Relaxed structures: amorphous Ti75La19Ta6 oxide

A learned potential made each cell by melting and quenching, and DFT then relaxed it at 0 K.

A cell of the glass, with its volume free (La6O64Ta2Ti25), relaxed in r2SCAN+rVV10:
97
Lattice="10.5555 0 0 0 10.5555 0 0 0 10.5555" pbc="T T T"
O 10.335 5.778 0.1
O 7.165 1.298 0.161
O 4.627 2.304 0.229
O 1.07 9.399 0.201
Ti 1.062 7.432 0.285
La 8.917 9.917 0.501
O 1.624 2.63 0.738
O 4.615 10.008 0.71
Ti 1.406 0.653 0.82
O 4.692 5.709 0.955
Ta 8.671 6.637 1.106
O 7.301 8.202 1.094
La 6.609 3.691 1.281
O 10.176 7.822 1.645
O 10.298 0.784 1.757
O 1.868 6.27 1.885
O 2.679 0.535 1.988
O 8.884 4.877 2.023
La 0.767 4.23 2.109
Ti 3.682 6.688 2.542
O 2.708 8.512 2.508
O 7.737 1.943 2.596
Ti 3.921 9.819 2.582
O 5.095 7.948 2.779
O 8.383 9.852 2.937
O 8.001 6.936 3.02
Ti 6.921 8.638 3.052
O 5.808 10.315 3.111
Ti 9.15 1.084 3.267
O 4.264 5.066 3.291
O 5.057 2.551 3.458
O 6.906 4.38 3.604
O 10.32 2.492 3.707
La 0.774 7.871 3.824
O 2.199 3.121 3.884
Ti 8.476 5.289 3.861
Ti 6.317 1.277 4.009
O 10.399 5.672 4.074
O 3.323 0.111 4.325
O 2.927 6.801 4.402
Ti 3.486 2.065 4.623
Ti 5.273 4.369 4.551
O 0.508 10.105 4.658
O 6.979 8.486 4.945
O 8.003 1.229 4.966
Ti 0.719 2.868 5.245
O 9.229 3.951 5.36
O 5.394 1.057 5.541
O 8.177 6.157 5.537
O 5.278 5.931 5.608
Ti 1.909 10.347 5.661
O 4.131 3.472 5.792
O 2.117 1.706 5.893
Ti 10.11 5.638 6.075
Ti 3.614 7.13 6.063
Ti 6.653 7.087 6.106
O 6.598 3.497 6.179
O 10.549 7.361 6.189
O 2.543 8.676 6.228
Ti 8.258 2.694 6.296
O 1.092 4.462 6.283
O 10.213 1.884 6.429
O 5.045 8.154 6.631
La 6.542 10.089 6.922
O 8.134 1.158 7.533
O 2.976 6.093 7.501
O 9.228 9.418 7.475
O 1.217 10.464 7.499
Ti 5.224 3.378 7.557
Ti 10.065 0.481 7.678
O 7.382 7.553 7.758
Ti 2.222 4.438 7.925
O 9.541 5.82 7.887
O 8.53 3.521 8.03
Ti 9.749 7.736 8.048
O 3.321 2.951 8.101
O 4.674 0.013 8.422
O 6.13 2.165 8.617
O 5.217 4.785 8.625
O 0.649 3.792 8.78
La 2.808 9.173 8.783
O 0.768 7.675 8.896
Ti 8.097 2.085 9.223
Ti 9.67 4.517 9.266
O 5.13 7.506 9.328
O 9.736 1.02 9.425
O 6.851 9.676 9.461
Ti 6.863 7.765 9.593
O 2.498 0.895 9.776
O 2.744 4.647 9.792
O 8.932 7.822 9.825
Ti 4.152 5.967 9.865
Ta 5.446 0.564 10.042
Ti 2.982 2.644 10.051
O 2.819 7.322 10.335
O 8.713 3.4 10.447
O 7.374 5.894 10.463

A cell of the glass, with its volume free (La6O64Ta2Ti25), relaxed in r2SCAN+rVV10:
97
Lattice="10.5176 0 0 0 10.5176 0 0 0 10.5176" pbc="T T T"
O 5.94 1.799 0.129
O 8.444 2.666 0.381
Ti 10.169 3.338 0.413
Ti 5.049 7.628 0.377
Ti 8.178 9.314 0.366
O 5 5.876 0.585
O 5.159 9.79 0.584
O 0.982 7.237 0.709
O 3.766 3.387 0.775
O 9.892 5.201 0.91
O 0.26 1.528 1.087
Ti 2.262 2.429 1.183
Ti 8.256 6.292 1.222
O 9.856 9.482 1.155
La 1.951 9.428 1.301
O 7.123 7.874 1.438
O 7.729 0.207 1.502
Ti 7.137 2.15 1.589
O 6.223 3.7 1.813
Ti 1.041 5.737 1.913
O 1.034 3.732 1.95
O 4.105 8.138 2
O 2.88 5.571 2.106
Ti 9.648 0.518 2.215
Ti 4.514 4.395 2.18
O 2.843 1.114 2.319
O 8.811 2.181 2.919
O 8.011 5.544 2.894
La 5.788 9.453 3.22
O 6.263 1.319 3.325
O 5.178 5.859 3.29
Ti 3.481 6.958 3.348
O 1.833 7.811 3.319
O 0.566 10.484 3.266
O 3.946 3.331 3.513
O 0.244 5.861 3.488
O 8.669 10.402 4.008
Ti 3.183 1.629 4.121
Ta 6.829 6.038 4.289
Ti 7.649 1.474 4.446
La 10.154 3.836 4.359
O 3.594 10.357 4.448
O 6.931 7.827 4.456
O 2.611 5.836 4.724
O 4.292 7.945 4.687
O 1.764 2.443 4.794
Ti 10.308 9.798 4.816
O 7.761 3.272 4.883
O 9.892 7.954 4.961
Ti 1.319 7.11 5.113
O 1.495 9.181 5.526
O 5.898 4.89 5.638
O 8.288 5.717 5.636
O 4.489 1.988 5.682
Ti 3.553 9.143 5.908
La 3.577 4.174 5.997
O 7.322 0.946 6.195
O 0.317 5.817 6.172
O 5.394 9.953 6.153
O 10.141 0.188 6.374
Ti 7.39 4.132 6.528
Ti 9.282 7.114 6.481
O 9.408 3.61 6.738
O 2.444 7.444 6.7
Ti 5.509 1.258 6.958
O 7.706 7.871 7.264
O 4.682 7.921 7.381
O 2.86 10.255 7.393
O 1.687 3.496 7.472
Ti 1.094 9.852 7.526
O 6.66 2.785 7.644
O 10.407 8.26 7.574
Ti 6.124 8.885 7.594
Ti 0.206 4.537 7.75
O 6.905 5.303 7.994
La 8.88 1.468 8.135
O 4.034 5.259 8.129
O 9.441 6.136 8.275
Ti 3.257 6.832 8.271
O 0.761 0.98 8.414
O 4.151 2.138 8.362
O 5.715 0.012 8.496
Ti 2.253 2.004 8.723
O 1.434 6.048 8.764
Ti 7.652 6.632 8.893
O 9.899 3.614 9.132
O 8.341 10.084 9.311
Ta 0.26 7.408 9.404
O 6.361 7.934 9.402
O 1.217 9.054 9.372
La 5.545 4.011 9.613
O 3.586 7.8 9.814
Ti 4.767 0.593 10.019
O 1.551 3.064 10.032
O 2.874 0.896 10.286
O 8.972 7.517 10.254
O 7.422 5.477 10.436

A cell of the glass, with its volume free (La6O64Ta2Ti25), relaxed in r2SCAN+rVV10:
97
Lattice="10.5917 0 0 0 10.5917 0 0 0 10.5917" pbc="T T T"
O 3.167 6.036 0.022
O 10.231 2.56 0.094
O 7.212 3.181 0.315
Ti 5.235 5.936 0.459
O 2.511 8.745 0.539
O 0.423 7.202 0.593
O 8.213 0.784 0.673
O 3.102 3.058 0.677
O 6.243 9.24 0.665
O 1.086 4.445 0.772
O 7.044 6.131 0.77
Ti 4.309 9.145 0.831
O 8.508 8.265 0.897
Ti 1.412 2.474 1.076
Ti 8.825 2.529 1.156
Ti 2.664 4.898 1.516
O 0.311 9.787 1.568
Ti 7.651 10.003 1.593
La 5.271 2.303 1.698
O 9.135 4.432 1.656
O 4.686 7.455 1.685
O 4.636 4.814 1.821
Ti 10.122 8.157 1.828
O 4.074 0.002 1.906
O 1.569 1.132 2.396
Ti 7.572 5.154 2.48
O 9.774 2.064 2.735
O 6.698 0.487 2.798
O 2.604 6.203 2.942
O 6.866 3.604 3.05
O 1.976 3.654 2.965
O 8.926 9.712 3.002
Ti 10.401 0.377 3.226
O 2.492 8.917 3.307
Ti 2.91 0.152 3.409
Ti 4.603 6.508 3.397
O 0.113 7.354 3.42
O 6.333 6.327 3.54
O 3.905 1.963 3.758
O 8.546 5.557 3.9
La 10.359 4.286 4.022
Ti 1.802 7.47 4.052
Ti 7.543 0.269 4.449
O 4.401 4.784 4.439
O 1.124 0.02 4.536
Ti 3.018 3.696 4.585
O 4.399 7.651 4.813
O 9.328 0.636 4.881
O 6.88 9.34 5.033
O 3.85 10.395 5.012
O 6.454 1.576 5.253
O 1.76 4.894 5.392
Ti 4.653 1.362 5.531
La 6.708 4.534 5.451
O 0.543 2.56 5.712
O 8.826 3.688 5.788
O 1.785 7.457 5.94
Ti 5.965 7.956 5.874
Ti 0.392 0.872 6.112
O 3.471 2.691 6.081
O 7.607 7.021 6.191
O 10.212 6.155 6.544
O 5.369 6.169 6.808
Ta 1.561 5.828 7.147
La 3.022 9.234 7.06
Ti 9.715 3.182 7.229
Ti 9.042 7.357 7.177
O 5.429 8.95 7.233
O 9.446 9.18 7.167
O 1.775 0.628 7.259
O 4.597 0.736 7.36
O 5.763 3.459 7.438
O 9.684 1.323 7.502
O 3.059 4.676 7.811
O 0.535 4.113 7.943
O 3.044 7.044 8.18
Ti 4.528 5.775 8.277
O 7.262 1.147 8.412
Ti 8.837 10.428 8.387
La 3.1 2.362 8.462
O 8.407 3.681 8.522
Ti 5.689 10.509 8.642
O 0.715 6.47 8.812
O 8.438 6.915 8.941
O 7.313 9.335 8.941
Ta 6.617 2.928 9.003
O 1.532 8.981 8.957
O 5.316 4.584 9.638
O 5.503 7.156 9.568
O 4.345 9.777 9.607
O 5.223 1.7 9.729
O 9.977 10.234 9.699
Ti 1.955 7.358 9.906
La 9.806 5.105 10.018
Ti 7.237 7.801 10.066
O 1.78 1.139 10.255
Ti 1.097 10.073 10.374

A cell of the glass, with its volume free (La8O67Ta2Ti25), relaxed in r2SCAN+rVV10:
102
Lattice="10.9195 0 0 0 10.9195 0 0 0 10.9195" pbc="T T T"
Ti 5.242 3.005 0.046
O 5.286 4.859 0.087
Ti 8.299 2.411 0.197
O 3.963 7.196 0.168
O 7.934 0.446 0.357
O 0.805 2.938 0.366
O 5.01 0.966 0.611
Ti 3.583 5.514 0.702
La 2.996 9.622 0.661
Ti 0.22 4.68 0.86
O 8.136 5.881 1.017
O 10.691 9.185 0.969
Ti 2.321 2.039 1.104
Ta 6.311 10.661 1.064
O 3.689 3.311 1.288
O 1.822 5.162 1.44
O 6.733 2.907 1.485
O 7.776 8.99 1.701
O 5.271 9.206 1.915
O 9.062 2.057 1.961
O 2.729 0.517 2.171
La 9.441 10.511 2.419
O 10.252 4.984 2.492
O 4.081 5.641 2.555
Ti 8.345 5.678 2.751
O 6.95 0.424 2.87
O 1.827 2.629 2.879
Ti 7.538 2.358 2.985
O 1.127 7.298 3.031
O 6.531 6.771 3.114
Ti 6.704 8.592 3.116
Ti 3.104 4.051 3.257
O 7.991 4.123 3.64
O 9.255 6.914 3.84
Ti 0.302 5.802 3.94
Ti 2.708 1.052 3.959
O 2.591 9.848 3.97
O 3.943 2.591 4.116
O 1.805 4.903 4.214
O 10.774 9.461 4.206
Ti 4.831 6.534 4.289
Ti 1.476 8.412 4.341
O 5.476 9.137 4.419
O 8.1 9.265 4.359
O 9.116 1.125 4.629
O 6.563 2.304 4.715
O 3.383 7.554 4.671
O 4.403 4.849 4.827
O 1.198 1.037 4.974
Ti 9.48 8.246 5.107
O 3.988 0.407 5.344
Ti 3.909 9.4 5.361
La 6.733 0.04 5.482
Ti 5.243 3.37 5.521
O 10.43 4.956 5.502
O 0.357 7.245 5.465
Ti 10.505 0.616 5.689
O 5.826 6.821 5.833
La 8.721 3.422 6.061
O 6.589 4.388 6.454
O 2.278 8.932 6.51
O 10.101 9.749 6.574
O 8.732 7.628 6.717
O 10.259 1.805 6.945
O 4.246 2.915 6.941
O 4.99 9.694 6.887
Ti 0.247 5.888 7.004
O 7.402 1.685 7.123
O 1.92 5.32 7.313
Ti 6.167 5.983 7.437
Ti 0.739 9.293 7.523
La 3.502 0.772 7.853
O 4.527 5.413 7.878
O 1.319 10.904 7.926
O 1.866 2.693 8.069
O 9.947 4.987 8.117
O 0.447 7.458 8.062
O 7.604 10.03 8.092
Ti 8.901 8.759 8.198
Ta 3.148 4.01 8.318
O 5.767 7.604 8.556
Ti 7.341 1.077 8.744
La 3.063 7.267 8.663
Ti 5.57 9.474 8.712
O 5.6 0.509 8.808
O 7.392 5.538 8.965
O 10.344 9.564 9.111
O 3.811 9.517 9.236
La 0.292 1.565 9.301
O 8.976 1.641 9.502
O 4.085 2.808 9.55
O 8.848 7.58 9.641
Ti 9.079 5.494 9.656
O 6.781 2.589 9.935
O 2.737 5.109 9.852
O 1.616 8.313 10.207
Ti 10.765 8.17 10.464
O 6.256 9.421 10.453
O 2.149 0.759 10.633
O 9.351 3.938 10.703
O 10.689 6.161 10.701
La 6.449 7.087 10.914

A cell of the glass, with its volume free (La6O66Ta2Ti26), relaxed in r2SCAN+rVV10:
100
Lattice="10.6091 0 0 0 10.6091 0 0 0 10.6091" pbc="T T T"
O 5.383 1.631 0.224
Ti 0.296 5.648 0.506
O 3.453 3.596 0.795
O 8.213 6.196 0.904
O 1.955 6.112 1.035
Ti 10.544 9.146 0.97
O 6.933 3.605 1.118
Ti 3.847 1.829 1.204
O 10.501 3.902 1.233
Ti 7.093 1.869 1.292
Ti 10.549 2.03 1.433
Ti 7.344 7.853 1.496
O 5.339 8.167 1.604
O 7.02 9.773 1.673
O 4.021 10.542 1.68
Ta 3.342 7.474 1.771
O 10.531 0.087 1.963
O 1.389 8.408 2.09
O 1.59 2.01 2.216
O 9.185 8.448 2.206
O 8.775 2.019 2.292
O 10.44 6.107 2.399
O 3.998 5.975 2.487
La 8.472 4.596 2.83
Ti 5.323 9.712 2.826
O 6.252 1.01 2.866
La 2.25 4.347 2.911
O 7.007 6.669 3.025
O 3.937 2.381 3.088
O 3.718 8.62 3.341
La 2.131 10.518 3.337
Ti 0.144 7.485 3.506
La 8.623 10.485 3.522
O 10.599 3.883 3.971
O 6.431 3.464 4.076
Ti 5.243 1.865 4.21
O 1.672 6.77 4.314
O 6.609 9.125 4.333
O 0.246 9.432 4.324
O 4.422 0.162 4.651
O 9.339 7.068 4.719
Ti 6.673 7.242 4.68
O 3.579 4.946 4.845
O 7.105 0.931 5.434
O 5.054 7.005 5.401
Ti 3.143 6.735 5.458
O 10.028 1.331 5.619
Ti 10.592 3.214 5.56
O 8.516 3.355 5.605
O 1.895 3.075 5.74
O 7.26 5.692 5.696
O 1.955 0.257 5.753
O 4.801 2.708 5.836
Ti 6.63 3.948 5.814
O 8.89 9.576 5.867
Ti 0.274 10.242 6.052
O 3.121 8.485 6.198
Ti 9.236 7.841 6.378
Ti 6.945 9.959 6.399
Ti 3.618 10.135 6.45
Ta 3.427 3.897 6.464
O 7.2 7.967 6.606
Ti 8.246 1.876 6.738
O 0.344 8.416 6.756
O 10.564 4.495 6.957
O 5.309 4.861 7.02
O 2.877 5.77 7.068
Ti 6.066 6.517 7.313
O 5.371 10.022 7.266
O 6.875 2.861 7.425
O 7.88 0.199 7.825
O 0.123 10.494 8.058
O 9.376 2.324 8.169
O 3.007 10.521 8.2
O 3.829 3.105 8.265
O 4.86 7.512 8.255
O 9.232 7.558 8.255
O 1.37 2.487 8.497
Ti 10.508 3.8 8.578
O 7.055 5.808 8.7
O 1.628 7.397 8.704
Ti 0.276 8.5 8.796
Ti 3.322 6.725 8.986
Ti 1.62 0.636 9.136
Ti 9.104 0.63 9.299
La 5.958 3.752 9.426
O 1.297 4.679 9.646
O 9.462 5.003 9.585
O 3.929 5.176 9.579
Ti 2.685 3.457 9.674
Ti 8.427 6.606 9.727
La 5.289 9.503 9.95
O 9.341 9.663 10.142
O 7.138 8.028 10.231
O 1.24 9.641 10.178
O 7.806 1.412 10.278
O 10.565 1.479 10.316
O 2.721 1.515 10.367
O 10.318 7.382 10.49
O 3.608 7.917 10.465

A cell of the glass, with its volume free (La6O64Ta2Ti25), relaxed in r2SCAN+rVV10:
97
Lattice="10.6118 0 0 0 10.6118 0 0 0 10.6118" pbc="T T T"
Ti 4.682 1.94 0.067
Ti 8.595 8.777 0.121
Ti 2.419 3.887 0.379
O 4.404 3.894 0.539
O 9.512 4.712 0.549
O 0.321 7.051 0.538
Ti 4.384 8.976 0.496
O 2.602 8.852 0.627
La 1.131 0.354 0.759
O 6.413 5.373 0.901
O 0.963 2.884 0.996
Ti 9.812 3.079 1.422
O 4.569 7.155 1.361
O 8.189 7.456 1.386
O 7.678 0.535 1.499
Ti 9.655 6.317 1.505
O 9.862 9.478 1.543
Ti 6.293 3.741 1.7
O 5.445 1.937 1.802
O 2.27 4.673 2.158
O 5.401 9.469 2.171
O 2.792 0.652 2.322
O 10.16 1.346 2.376
O 8.013 3.175 2.361
La 2.238 7.123 2.375
Ti 6.126 0.397 2.678
Ti 9.159 10.577 2.78
La 6.245 6.882 2.972
O 10.555 6.664 3.146
O 10.465 3.872 3.183
O 5.616 4.392 3.194
O 8.265 5.552 3.302
Ti 1.779 3.943 3.765
O 1.565 8.839 3.815
O 7.506 0.044 3.894
Ti 3.036 1.188 3.935
O 3.519 3.097 4.037
O 4.102 7.007 4.11
O 5.063 1.126 4.156
Ta 8.752 3.71 4.232
O 9.749 9.82 4.425
O 1.422 2.084 4.51
Ti 9.336 6.584 4.523
O 7.871 7.825 4.579
Ti 5.252 3.272 4.828
O 2.147 5.327 4.818
O 7.061 3.188 4.86
O 9.493 2.202 5.178
O 3.184 10.472 5.221
Ti 8.136 9.495 5.294
Ti 1.038 8.959 5.428
O 9.268 5.024 5.521
Ta 3.559 6.496 5.833
O 10.312 7.59 5.818
O 4.998 4.741 5.915
O 6.24 9.691 5.932
Ti 4.835 0.221 5.953
Ti 0.399 1.873 6.104
O 5.357 2.003 6.427
O 2.394 7.9 6.355
O 0.663 10.599 6.354
O 0.59 3.723 6.735
O 5.119 7.084 6.787
O 8.737 9.499 7.063
O 2.424 2.015 7.23
O 7.717 6.606 7.179
Ti 6.263 5.539 7.285
O 2.884 5.492 7.483
Ti 2.111 3.848 7.652
O 7.207 3.823 7.707
Ti 9.518 7.39 7.67
O 4.271 10.407 7.701
O 10.071 1.636 7.825
Ti 6.233 2.321 8.101
Ti 10.282 10.426 8.083
O 0.245 8.598 8.208
La 6.369 8.798 8.181
O 10.474 6.046 8.264
O 7.171 0.795 8.405
Ti 3.088 0.938 8.565
La 9.535 3.916 8.648
O 4.509 2.423 8.776
O 5.628 5.601 8.943
O 1.542 0.064 8.99
La 1.951 7.321 9.045
O 1.416 3.954 9.288
O 8.515 7.773 9.253
O 4.557 7.897 9.618
O 9.416 10.366 9.771
Ti 7.83 0.933 10.238
O 6.563 2.406 10.198
O 4.495 0.123 10.335
O 2.815 1.998 10.379
O 7.011 9.563 10.356
O 9.174 2.21 10.452
O 2.904 5.72 10.49
Ti 4.803 5.876 10.572
